Relaxed structures from a DFT study of AlMe2(OiPr) adsorbed on Ir(111), with a quarter layer of O in fcc hollows (2×2)

They can include metastable forms and reference structures, such as a clean host or a free molecule. Learned potentials proposed many of the starting structures, and made any amorphous part.

A slab (AlC5H13Ir64O5), relaxed in r2SCAN+rVV10 with the first 32 atoms held:
88
Lattice="10.8437 0 0 -5.4218 9.3909 0 0 0 32" pbc="T T F"
Ir 0 1.565 5
Ir 2.711 1.565 5
Ir 5.422 1.565 5
Ir 8.133 1.565 5
Ir -1.355 3.913 5
Ir 1.355 3.913 5
Ir 4.066 3.913 5
Ir 6.777 3.913 5
Ir -2.711 6.261 5
Ir 0 6.261 5
Ir 2.711 6.261 5
Ir 5.422 6.261 5
Ir -4.066 8.608 5
Ir -1.355 8.608 5
Ir 1.355 8.608 5
Ir 4.066 8.608 5
Ir 1.355 0.783 7.213
Ir 4.066 0.783 7.213
Ir 6.777 0.783 7.213
Ir 9.488 0.783 7.213
Ir 0 3.13 7.213
Ir 2.711 3.13 7.213
Ir 5.422 3.13 7.213
Ir 8.133 3.13 7.213
Ir -1.355 5.478 7.213
Ir 1.355 5.478 7.213
Ir 4.066 5.478 7.213
Ir 6.777 5.478 7.213
Ir -2.711 7.826 7.213
Ir 0 7.826 7.213
Ir 2.711 7.826 7.213
Ir 5.422 7.826 7.213
Ir -1.353 2.347 9.381
Ir 4.074 2.346 9.383
Ir 6.782 2.341 9.4
Ir 1.36 2.356 9.416
Ir -2.706 4.689 9.38
Ir -0.004 4.69 9.375
Ir 2.721 4.691 9.372
Ir 5.426 4.69 9.382
Ir -4.062 7.045 9.381
Ir -1.348 7.041 9.398
Ir 1.358 7.045 9.389
Ir 4.066 7.042 9.4
Ir -5.416 9.387 9.375
Ir -2.708 9.388 9.38
Ir 0.019 9.379 9.412
Ir 2.698 9.379 9.419
Ir 0.054 1.592 11.634
Ir 2.652 1.599 11.638
Ir 5.476 1.602 11.63
Ir 8.079 1.601 11.627
Ir 6.778 3.849 11.635
Ir -1.346 3.911 11.562
Ir 1.355 3.86 11.603
Ir 4.062 3.912 11.559
Ir -2.666 6.285 11.631
Ir -0.078 6.281 11.575
Ir 2.79 6.277 11.576
Ir 5.378 6.287 11.636
Ir -1.377 8.541 11.627
Ir 4.091 8.55 11.624
Ir -4.064 8.609 11.56
Ir 1.36 8.575 11.674
O 4.057 0.782 12.831
O 9.496 0.786 12.84
O 6.779 5.477 12.847
O 1.354 5.558 12.911
O 1.358 8.265 13.785
H 6.791 0.908 14.049
Al 1.366 6.535 14.499
C 6.783 0.023 14.695
H 3.935 6.591 14.834
H -1.194 6.613 14.87
H -0.791 9.34 14.918
H 3.511 9.319 14.933
H 3.28 4.982 15.117
H -0.55 4.999 15.151
C -0.355 6.066 15.312
C 3.096 6.05 15.284
C 5.522 0.034 15.537
C 8.038 0.02 15.546
H 5.471 0.976 16.087
H 8.094 0.96 16.1
H 0.105 8.611 16.265
H 2.598 8.595 16.272
H -0.389 6.234 16.393
H 3.145 6.214 16.365

A slab (AlC5H13Ir64O5), relaxed in r2SCAN+rVV10 with the first 32 atoms held:
88
Lattice="10.8437 0 0 -5.4218 9.3909 0 0 0 32" pbc="T T F"
Ir 0 1.565 5
Ir 2.711 1.565 5
Ir 5.422 1.565 5
Ir 8.133 1.565 5
Ir -1.355 3.913 5
Ir 1.355 3.913 5
Ir 4.066 3.913 5
Ir 6.777 3.913 5
Ir -2.711 6.261 5
Ir 0 6.261 5
Ir 2.711 6.261 5
Ir 5.422 6.261 5
Ir -4.066 8.608 5
Ir -1.355 8.608 5
Ir 1.355 8.608 5
Ir 4.066 8.608 5
Ir 1.355 0.783 7.213
Ir 4.066 0.783 7.213
Ir 6.777 0.783 7.213
Ir 9.488 0.783 7.213
Ir 0 3.13 7.213
Ir 2.711 3.13 7.213
Ir 5.422 3.13 7.213
Ir 8.133 3.13 7.213
Ir -1.355 5.478 7.213
Ir 1.355 5.478 7.213
Ir 4.066 5.478 7.213
Ir 6.777 5.478 7.213
Ir -2.711 7.826 7.213
Ir 0 7.826 7.213
Ir 2.711 7.826 7.213
Ir 5.422 7.826 7.213
Ir 0.006 0 9.376
Ir 8.135 0 9.389
Ir 4.072 2.349 9.384
Ir 6.788 2.346 9.404
Ir -1.353 2.358 9.402
Ir 1.356 2.357 9.422
Ir -2.701 4.688 9.397
Ir -0.012 4.684 9.392
Ir 2.717 4.69 9.373
Ir 5.429 4.69 9.386
Ir -4.059 7.041 9.384
Ir -1.341 7.031 9.42
Ir 1.358 7.047 9.381
Ir 4.062 7.036 9.427
Ir -2.71 9.387 9.381
Ir 0.007 9.39 9.381
Ir 0.045 1.57 11.623
Ir 2.67 1.584 11.639
Ir 5.47 1.597 11.633
Ir 8.08 1.595 11.63
Ir 1.364 3.861 11.573
Ir 4.057 3.92 11.556
Ir 6.769 3.855 11.63
Ir -2.676 6.298 11.626
Ir -0.042 6.293 11.565
Ir 2.765 6.286 11.583
Ir 5.384 6.291 11.645
Ir -4.065 8.61 11.56
Ir -1.363 8.565 11.623
Ir 1.359 8.598 11.576
Ir 4.08 8.565 11.636
Ir -1.338 3.922 11.681
O 4.075 0.783 12.865
O 9.48 0.784 12.871
O 6.78 5.477 12.864
O 1.342 5.473 13.008
C -1.316 3.963 13.783
H 1.137 8.268 13.774
H -1.02 4.965 14.139
H -0.658 3.18 14.17
H 8.527 3.798 14.186
H -1.22 7.478 14.373
H 1.702 2.606 14.748
Al 1.239 5.111 14.726
C 1.29 8.598 14.827
H 6.432 0.261 14.88
H 2.353 8.493 15.052
H 3.108 3.514 15.274
C 2.017 3.462 15.35
C -1.048 7.832 15.396
H -1.402 8.863 15.449
O 0.853 6.394 15.728
C 0.427 7.742 15.74
H -1.638 7.217 16.078
H 1.765 3.267 16.395
H 0.574 8.103 16.767

A slab (AlC5H13Ir64O5), relaxed in r2SCAN+rVV10 with the first 32 atoms held:
88
Lattice="10.8437 0 0 -5.4218 9.3909 0 0 0 32" pbc="T T F"
Ir 0 1.565 5
Ir 2.711 1.565 5
Ir 5.422 1.565 5
Ir 8.133 1.565 5
Ir -1.355 3.913 5
Ir 1.355 3.913 5
Ir 4.066 3.913 5
Ir 6.777 3.913 5
Ir -2.711 6.261 5
Ir 0 6.261 5
Ir 2.711 6.261 5
Ir 5.422 6.261 5
Ir -4.066 8.608 5
Ir -1.355 8.608 5
Ir 1.355 8.608 5
Ir 4.066 8.608 5
Ir 1.355 0.783 7.213
Ir 4.066 0.783 7.213
Ir 6.777 0.783 7.213
Ir 9.488 0.783 7.213
Ir 0 3.13 7.213
Ir 2.711 3.13 7.213
Ir 5.422 3.13 7.213
Ir 8.133 3.13 7.213
Ir -1.355 5.478 7.213
Ir 1.355 5.478 7.213
Ir 4.066 5.478 7.213
Ir 6.777 5.478 7.213
Ir -2.711 7.826 7.213
Ir 0 7.826 7.213
Ir 2.711 7.826 7.213
Ir 5.422 7.826 7.213
Ir -1.35 2.349 9.379
Ir 1.371 2.339 9.414
Ir 6.78 2.342 9.399
Ir 4.072 2.353 9.377
Ir -2.702 4.69 9.377
Ir 0.002 4.69 9.379
Ir 2.716 4.696 9.378
Ir 5.422 4.695 9.382
Ir -4.066 7.043 9.383
Ir -1.349 7.043 9.399
Ir 4.066 7.044 9.402
Ir 1.357 7.06 9.419
Ir -5.42 9.386 9.378
Ir -2.713 9.383 9.377
Ir 0.006 9.388 9.385
Ir 2.697 9.381 9.42
Ir 0.058 1.595 11.634
Ir 2.668 1.59 11.6
Ir 5.48 1.629 11.579
Ir 8.088 1.614 11.625
Ir 1.358 3.848 11.634
Ir -1.352 3.911 11.562
Ir 4.066 3.907 11.559
Ir 6.782 3.865 11.631
Ir -2.668 6.281 11.631
Ir -0.065 6.274 11.624
Ir 2.766 6.285 11.628
Ir 5.367 6.293 11.637
Ir -1.381 8.527 11.578
Ir 4.073 8.548 11.629
Ir -4.062 8.611 11.559
Ir 1.33 8.622 11.672
O 9.495 0.793 12.836
O 1.35 5.467 12.836
O 4.14 0.742 12.91
O 6.778 5.478 12.851
O 1.056 8.767 13.781
H 2.803 7.726 14.045
Al 4.979 0.239 14.497
C 2.047 8.184 14.691
H -1.682 7.378 14.832
H 8.495 0.687 14.911
H 6.331 2.414 14.868
H 0.874 6.38 14.934
H -2.749 8.75 15.108
H 4.614 2.664 15.165
C 5.441 1.96 15.315
C -1.732 8.376 15.28
C 1.407 7.107 15.546
C 2.699 9.265 15.531
H 2.188 6.583 16.101
H 3.541 8.831 16.075
H 7.421 0.281 16.263
H 0.712 7.538 16.27
H 5.612 1.898 16.393
H -1.62 8.254 16.361

A slab (AlC5H13Ir64O5), relaxed in r2SCAN+rVV10 with the first 32 atoms held:
88
Lattice="10.8437 0 0 -5.4218 9.3909 0 0 0 32" pbc="T T F"
Ir 0 1.565 5
Ir 2.711 1.565 5
Ir 5.422 1.565 5
Ir 8.133 1.565 5
Ir -1.355 3.913 5
Ir 1.355 3.913 5
Ir 4.066 3.913 5
Ir 6.777 3.913 5
Ir -2.711 6.261 5
Ir 0 6.261 5
Ir 2.711 6.261 5
Ir 5.422 6.261 5
Ir -4.066 8.608 5
Ir -1.355 8.608 5
Ir 1.355 8.608 5
Ir 4.066 8.608 5
Ir 1.355 0.783 7.213
Ir 4.066 0.783 7.213
Ir 6.777 0.783 7.213
Ir 9.488 0.783 7.213
Ir 0 3.13 7.213
Ir 2.711 3.13 7.213
Ir 5.422 3.13 7.213
Ir 8.133 3.13 7.213
Ir -1.355 5.478 7.213
Ir 1.355 5.478 7.213
Ir 4.066 5.478 7.213
Ir 6.777 5.478 7.213
Ir -2.711 7.826 7.213
Ir 0 7.826 7.213
Ir 2.711 7.826 7.213
Ir 5.422 7.826 7.213
Ir 0.006 0.022 9.411
Ir 1.361 2.328 9.4
Ir 4.074 2.346 9.377
Ir 6.778 2.345 9.4
Ir 9.484 2.346 9.369
Ir -2.683 4.682 9.405
Ir -0.003 4.696 9.384
Ir 2.699 4.68 9.393
Ir 5.428 4.692 9.38
Ir -4.055 7.038 9.376
Ir -1.347 7.038 9.44
Ir 1.342 7.039 9.416
Ir 4.081 7.047 9.396
Ir -2.707 9.383 9.377
Ir 0.007 9.383 9.38
Ir 2.708 9.386 9.388
Ir 2.75 6.253 11.541
Ir 2.72 1.566 11.612
Ir 5.463 1.602 11.63
Ir 8.053 1.588 11.638
Ir -1.347 3.924 11.569
Ir 1.403 3.927 11.557
Ir 4.038 3.932 11.555
Ir 6.776 3.854 11.629
Ir -2.695 6.284 11.61
Ir 5.39 6.282 11.63
Ir 4.075 8.528 11.623
Ir -4.059 8.595 11.567
Ir -1.375 8.582 11.61
Ir 1.36 8.587 11.567
Ir 0.074 1.528 11.668
Ir 0.004 6.284 11.657
O 9.427 0.751 12.848
O 4.1 0.801 12.893
O 6.77 5.46 12.877
O 0.03 3.279 13
H 0.918 8.658 13.711
O 0.074 5.972 13.768
H -1.61 8.162 14.196
H 2.146 7.551 14.421
Al 0.124 4.282 14.544
C 1.172 8.014 14.584
H 2.675 4.582 14.763
C 0.093 6.981 14.812
H -2.421 4.207 14.907
C -1.287 7.557 15.045
H 2.207 2.951 15.216
H -2.014 6.758 15.196
C 1.913 4.003 15.298
H 1.238 8.7 15.431
C -1.544 3.946 15.509
H 0.387 6.428 15.722
H -1.632 2.881 15.753
H -1.279 8.201 15.927
H 1.985 4.268 16.357
H -1.622 4.494 16.453

A slab (AlC5H13Ir64O5), relaxed in r2SCAN+rVV10 with the first 32 atoms held:
88
Lattice="10.8437 0 0 -5.4218 9.3909 0 0 0 32" pbc="T T F"
Ir 0 1.565 5
Ir 2.711 1.565 5
Ir 5.422 1.565 5
Ir 8.133 1.565 5
Ir -1.355 3.913 5
Ir 1.355 3.913 5
Ir 4.066 3.913 5
Ir 6.777 3.913 5
Ir -2.711 6.261 5
Ir 0 6.261 5
Ir 2.711 6.261 5
Ir 5.422 6.261 5
Ir -4.066 8.608 5
Ir -1.355 8.608 5
Ir 1.355 8.608 5
Ir 4.066 8.608 5
Ir 1.355 0.783 7.213
Ir 4.066 0.783 7.213
Ir 6.777 0.783 7.213
Ir 9.488 0.783 7.213
Ir 0 3.13 7.213
Ir 2.711 3.13 7.213
Ir 5.422 3.13 7.213
Ir 8.133 3.13 7.213
Ir -1.355 5.478 7.213
Ir 1.355 5.478 7.213
Ir 4.066 5.478 7.213
Ir 6.777 5.478 7.213
Ir -2.711 7.826 7.213
Ir 0 7.826 7.213
Ir 2.711 7.826 7.213
Ir 5.422 7.826 7.213
Ir 2.712 -0.001 9.375
Ir -1.334 2.341 9.411
Ir 1.365 2.345 9.427
Ir 4.067 2.344 9.377
Ir 6.773 2.35 9.402
Ir -2.706 4.696 9.38
Ir 0.001 4.693 9.38
Ir 2.718 4.692 9.365
Ir 5.426 4.697 9.38
Ir -4.066 7.043 9.377
Ir -1.354 7.042 9.406
Ir 1.358 7.045 9.384
Ir 4.07 7.041 9.429
Ir -5.415 9.386 9.432
Ir 0.006 9.385 9.385
Ir 2.728 9.381 9.414
Ir 8.104 1.591 11.546
Ir -0.003 1.616 11.627
Ir 2.708 1.587 11.617
Ir 5.459 1.597 11.625
Ir -1.363 3.899 11.555
Ir 1.375 3.899 11.597
Ir 4.067 3.911 11.56
Ir 6.772 3.865 11.631
Ir 2.734 6.244 11.597
Ir -2.674 6.296 11.634
Ir -0.053 6.283 11.634
Ir 5.4 6.251 11.613
Ir -4.077 8.618 11.594
Ir -1.368 8.555 11.632
Ir 1.363 8.617 11.565
Ir 4.032 8.575 11.634
O 4.089 0.767 12.885
O 1.333 5.487 12.891
O 6.794 5.472 12.884
O 0.014 1.545 13.762
H 1.473 8.259 13.802
O 4.24 8.525 13.769
Al -4.941 9.193 13.862
H 7.405 0.505 14.331
H 1.417 2.962 14.374
H -0.282 3.491 14.368
H 2.932 6.229 14.481
C 0.387 2.65 14.573
C 1.961 8.842 14.611
C 3.347 8.307 14.883
C 3.37 6.842 15.27
H 4.396 6.511 15.442
H -3.654 7.655 15.431
C -3.883 8.724 15.43
H -2.93 9.261 15.416
H 1.324 8.721 15.489
H 0.29 2.352 15.62
H 3.775 8.901 15.705
H 2.794 6.687 16.185
H -4.391 8.962 16.37

A slab (AlC5H13Ir64O5), relaxed in rev-vdW-DF2 with the first 32 atoms held:
88
Lattice="10.9141 0 0 -5.4571 9.4519 0 0 0 32.208" pbc="T T F"
Ir 0 1.575 5.032
Ir 2.729 1.575 5.032
Ir 5.457 1.575 5.032
Ir 8.186 1.575 5.032
Ir -1.364 3.938 5.032
Ir 1.364 3.938 5.032
Ir 4.092 3.938 5.032
Ir 6.821 3.938 5.032
Ir -2.729 6.302 5.032
Ir 0 6.302 5.032
Ir 2.729 6.302 5.032
Ir 5.457 6.302 5.032
Ir -4.092 8.664 5.032
Ir -1.364 8.664 5.032
Ir 1.364 8.664 5.032
Ir 4.092 8.664 5.032
Ir 1.364 0.788 7.26
Ir 4.092 0.788 7.26
Ir 6.821 0.788 7.26
Ir 9.55 0.788 7.26
Ir 0 3.15 7.26
Ir 2.729 3.15 7.26
Ir 5.457 3.15 7.26
Ir 8.186 3.15 7.26
Ir -1.364 5.514 7.26
Ir 1.364 5.514 7.26
Ir 4.092 5.514 7.26
Ir 6.821 5.514 7.26
Ir -2.729 7.877 7.26
Ir 0 7.877 7.26
Ir 2.729 7.877 7.26
Ir 5.457 7.877 7.26
Ir -1.36 2.364 9.44
Ir 4.098 2.368 9.439
Ir -2.722 4.722 9.439
Ir 0.002 4.722 9.44
Ir 2.732 4.728 9.439
Ir 5.458 4.727 9.444
Ir -4.093 7.088 9.444
Ir -2.73 9.445 9.439
Ir 0.005 9.449 9.446
Ir 5.457 9.448 9.439
Ir 1.378 2.355 9.482
Ir 6.824 2.358 9.467
Ir -1.359 7.089 9.466
Ir 1.365 7.108 9.482
Ir 4.092 7.09 9.469
Ir 2.713 9.442 9.481
Ir -1.362 3.937 11.637
Ir 4.092 3.933 11.633
Ir -1.389 8.59 11.65
Ir -4.088 8.668 11.633
Ir 0.051 1.604 11.706
Ir 2.69 1.598 11.671
Ir 5.509 1.634 11.651
Ir 8.148 1.622 11.696
Ir 1.365 3.881 11.706
Ir 6.825 3.895 11.704
Ir -2.689 6.32 11.703
Ir -0.059 6.31 11.695
Ir 2.779 6.322 11.701
Ir 5.406 6.331 11.711
Ir 4.101 8.61 11.7
Ir 1.34 8.678 11.753
O 9.558 0.798 12.931
O 1.359 5.502 12.932
O 6.822 5.513 12.944
O 4.171 0.742 13.008
O 1.082 8.836 13.882
H 2.874 7.848 14.129
Al 5.011 0.227 14.609
C 2.102 8.277 14.789
H -1.649 7.388 14.925
H 8.532 0.76 15.016
H 6.295 2.46 14.996
H 0.999 6.414 15.026
H -2.74 8.748 15.257
H 4.564 2.628 15.354
C -1.707 8.383 15.394
C 5.432 1.954 15.458
C 1.508 7.165 15.642
C 2.728 9.376 15.635
H 2.321 6.666 16.191
H 3.597 8.96 16.168
H 7.479 0.304 16.388
H 0.797 7.563 16.382
H 5.638 1.861 16.537
H -1.554 8.251 16.477

A slab (AlC5H13Ir64O5), relaxed in vdW-DF2 with the first 32 atoms held:
88
Lattice="11.2731 0 0 -5.6365 9.7628 0 0 0 33.2672" pbc="T T F"
Ir 0 1.627 5.198
Ir 2.818 1.627 5.198
Ir 5.637 1.627 5.198
Ir 8.455 1.627 5.198
Ir -1.409 4.068 5.198
Ir 1.409 4.068 5.198
Ir 4.227 4.068 5.198
Ir 7.045 4.068 5.198
Ir -2.818 6.509 5.198
Ir 0 6.509 5.198
Ir 2.818 6.509 5.198
Ir 5.637 6.509 5.198
Ir -4.227 8.949 5.198
Ir -1.409 8.949 5.198
Ir 1.409 8.949 5.198
Ir 4.227 8.949 5.198
Ir 1.409 0.814 7.499
Ir 4.227 0.814 7.499
Ir 7.045 0.814 7.499
Ir 9.864 0.814 7.499
Ir 0 3.254 7.499
Ir 2.818 3.254 7.499
Ir 5.637 3.254 7.499
Ir 8.455 3.254 7.499
Ir -1.409 5.695 7.499
Ir 1.409 5.695 7.499
Ir 4.227 5.695 7.499
Ir 7.045 5.695 7.499
Ir -2.818 8.136 7.499
Ir 0 8.136 7.499
Ir 2.818 8.136 7.499
Ir 5.637 8.136 7.499
Ir -1.406 2.441 9.742
Ir 4.23 2.446 9.74
Ir -2.809 4.876 9.738
Ir 0.001 4.879 9.742
Ir 2.821 4.883 9.739
Ir 5.636 4.884 9.743
Ir 7.043 7.321 9.743
Ir -2.821 9.758 9.74
Ir 0.004 9.76 9.744
Ir 5.637 9.759 9.739
Ir 1.421 2.434 9.785
Ir 7.045 2.439 9.761
Ir -1.408 7.324 9.761
Ir 1.409 7.341 9.789
Ir 4.222 7.325 9.77
Ir 2.801 9.753 9.79
Ir 5.725 1.716 12.039
Ir -1.4 4.062 12.006
Ir 4.227 4.061 12.006
Ir -1.444 8.829 12.038
Ir -4.222 8.953 12.005
Ir 0.106 1.674 12.124
Ir 2.745 1.669 12.096
Ir 8.366 1.707 12.098
Ir 1.421 3.952 12.123
Ir 7.048 3.989 12.108
Ir -2.749 6.546 12.108
Ir -0.115 6.546 12.097
Ir 2.911 6.555 12.104
Ir 5.543 6.563 12.119
Ir 4.234 8.845 12.105
Ir 1.37 8.97 12.13
O 9.863 0.83 13.238
O 1.394 5.687 13.237
O 7.044 5.697 13.276
O 4.327 0.758 13.356
O 1.023 9.161 14.348
H 2.785 8.104 14.614
Al 5.123 0.297 15.022
C 2.037 8.55 15.27
H 6.452 2.516 15.426
H -1.812 7.823 15.428
H 8.748 0.669 15.484
H 0.885 6.714 15.482
H 4.734 2.73 15.763
H -2.829 9.226 15.761
C 5.574 2.033 15.867
C -1.813 8.825 15.869
C 1.402 7.437 16.112
C 2.713 9.637 16.115
H 2.192 6.911 16.655
H 3.544 9.189 16.668
H 7.659 0.309 16.84
H 0.699 7.838 16.846
H 5.765 1.923 16.941
H -1.63 8.711 16.943

A slab (AlC5H13Ir64O5), relaxed in rev-vdW-DF2 with the first 32 atoms held:
88
Lattice="10.9141 0 0 -5.4571 9.4519 0 0 0 32.208" pbc="T T F"
Ir 0 1.575 5.032
Ir 2.729 1.575 5.032
Ir 5.457 1.575 5.032
Ir 8.186 1.575 5.032
Ir -1.364 3.938 5.032
Ir 1.364 3.938 5.032
Ir 4.092 3.938 5.032
Ir 6.821 3.938 5.032
Ir -2.729 6.302 5.032
Ir 0 6.302 5.032
Ir 2.729 6.302 5.032
Ir 5.457 6.302 5.032
Ir -4.092 8.664 5.032
Ir -1.364 8.664 5.032
Ir 1.364 8.664 5.032
Ir 4.092 8.664 5.032
Ir 1.364 0.788 7.26
Ir 4.092 0.788 7.26
Ir 6.821 0.788 7.26
Ir 9.55 0.788 7.26
Ir 0 3.15 7.26
Ir 2.729 3.15 7.26
Ir 5.457 3.15 7.26
Ir 8.186 3.15 7.26
Ir -1.364 5.514 7.26
Ir 1.364 5.514 7.26
Ir 4.092 5.514 7.26
Ir 6.821 5.514 7.26
Ir -2.729 7.877 7.26
Ir 0 7.877 7.26
Ir 2.729 7.877 7.26
Ir 5.457 7.877 7.26
Ir 2.73 0 9.436
Ir 4.093 2.36 9.439
Ir -2.725 4.726 9.441
Ir 0 4.724 9.442
Ir 2.733 4.724 9.428
Ir 5.46 4.728 9.441
Ir -4.093 7.089 9.438
Ir 1.366 7.09 9.444
Ir 0.005 9.447 9.445
Ir -1.343 2.355 9.472
Ir 1.372 2.36 9.492
Ir 6.816 2.366 9.466
Ir -1.363 7.088 9.472
Ir 4.097 7.088 9.494
Ir -5.453 9.448 9.492
Ir 2.747 9.442 9.475
Ir 8.158 1.598 11.624
Ir -1.373 3.924 11.629
Ir 4.093 3.937 11.635
Ir 1.372 8.674 11.635
Ir -0.004 1.627 11.703
Ir 2.728 1.595 11.688
Ir 5.491 1.605 11.698
Ir 1.383 3.925 11.67
Ir 6.816 3.893 11.703
Ir -2.694 6.335 11.706
Ir -0.05 6.324 11.709
Ir 2.749 6.287 11.67
Ir 5.439 6.29 11.684
Ir -1.375 8.615 11.704
Ir 4.056 8.63 11.715
Ir -4.104 8.674 11.665
O 4.115 0.771 12.975
O 1.341 5.521 12.978
O 6.839 5.508 12.974
O 0.024 1.545 13.854
H 1.511 8.425 13.948
O 4.297 8.558 13.869
Al -4.947 9.245 13.956
H 7.562 0.577 14.508
H 1.383 3.013 14.488
H -0.348 3.485 14.476
H 2.879 6.295 14.594
C 0.355 2.661 14.678
C 2.041 8.963 14.77
C 3.411 8.36 15.004
C 3.377 6.886 15.376
H 4.397 6.499 15.512
H -3.674 7.692 15.539
C -3.865 8.776 15.521
H -2.891 9.286 15.472
H 0.262 2.349 15.731
H 1.413 8.852 15.667
H 3.887 8.925 15.831
H 2.822 6.749 16.317
H -4.353 9.055 16.469

A slab (AlC5H13Ir64O5), relaxed in vdW-DF2 with the first 32 atoms held:
88
Lattice="11.2731 0 0 -5.6365 9.7628 0 0 0 33.2672" pbc="T T F"
Ir 0 1.627 5.198
Ir 2.818 1.627 5.198
Ir 5.637 1.627 5.198
Ir 8.455 1.627 5.198
Ir -1.409 4.068 5.198
Ir 1.409 4.068 5.198
Ir 4.227 4.068 5.198
Ir 7.045 4.068 5.198
Ir -2.818 6.509 5.198
Ir 0 6.509 5.198
Ir 2.818 6.509 5.198
Ir 5.637 6.509 5.198
Ir -4.227 8.949 5.198
Ir -1.409 8.949 5.198
Ir 1.409 8.949 5.198
Ir 4.227 8.949 5.198
Ir 1.409 0.814 7.499
Ir 4.227 0.814 7.499
Ir 7.045 0.814 7.499
Ir 9.864 0.814 7.499
Ir 0 3.254 7.499
Ir 2.818 3.254 7.499
Ir 5.637 3.254 7.499
Ir 8.455 3.254 7.499
Ir -1.409 5.695 7.499
Ir 1.409 5.695 7.499
Ir 4.227 5.695 7.499
Ir 7.045 5.695 7.499
Ir -2.818 8.136 7.499
Ir 0 8.136 7.499
Ir 2.818 8.136 7.499
Ir 5.637 8.136 7.499
Ir 2.819 0.001 9.739
Ir 4.225 2.435 9.741
Ir -2.813 4.882 9.743
Ir -0.001 4.883 9.746
Ir 2.825 4.877 9.728
Ir 5.64 4.886 9.744
Ir 1.408 7.322 9.745
Ir 7.045 7.322 9.74
Ir 0.004 9.757 9.743
Ir -1.384 2.431 9.778
Ir 1.413 2.44 9.793
Ir 7.035 2.446 9.766
Ir -1.413 7.324 9.777
Ir 4.229 7.319 9.793
Ir 2.84 9.749 9.779
Ir -5.623 9.754 9.794
Ir 8.425 1.648 12
Ir -1.417 4.051 12.001
Ir 4.239 4.059 12.008
Ir 1.42 8.959 11.999
Ir -0.003 1.691 12.086
Ir 2.771 1.683 12.081
Ir 5.722 1.675 12.111
Ir 1.442 4.009 12.076
Ir 7.047 3.965 12.116
Ir 2.882 6.505 12.072
Ir 5.56 6.52 12.08
Ir -2.751 6.573 12.119
Ir -0.102 6.563 12.125
Ir -1.428 8.858 12.117
Ir 4.176 8.906 12.1
Ir -4.257 8.97 12.066
O 4.24 0.801 13.298
O 1.376 5.707 13.303
O 7.056 5.692 13.292
O 0.061 1.534 14.316
O 4.507 8.788 14.377
Al -5.117 9.533 14.431
H 1.696 8.959 14.64
H 1.282 3.096 15.023
H -0.473 3.409 15.041
H 2.84 6.653 15.084
H 8.146 0.68 15.18
C 0.299 2.654 15.205
C 2.328 9.394 15.425
C 3.639 8.622 15.565
H 4.409 6.622 15.912
C 3.444 7.13 15.857
H -2.982 9.556 15.858
H -3.786 7.988 15.996
C -3.956 9.068 15.957
H 0.244 2.291 16.234
H 4.21 9.068 16.391
H 1.767 9.345 16.363
H 2.931 7.006 16.816
H -4.394 9.377 16.913
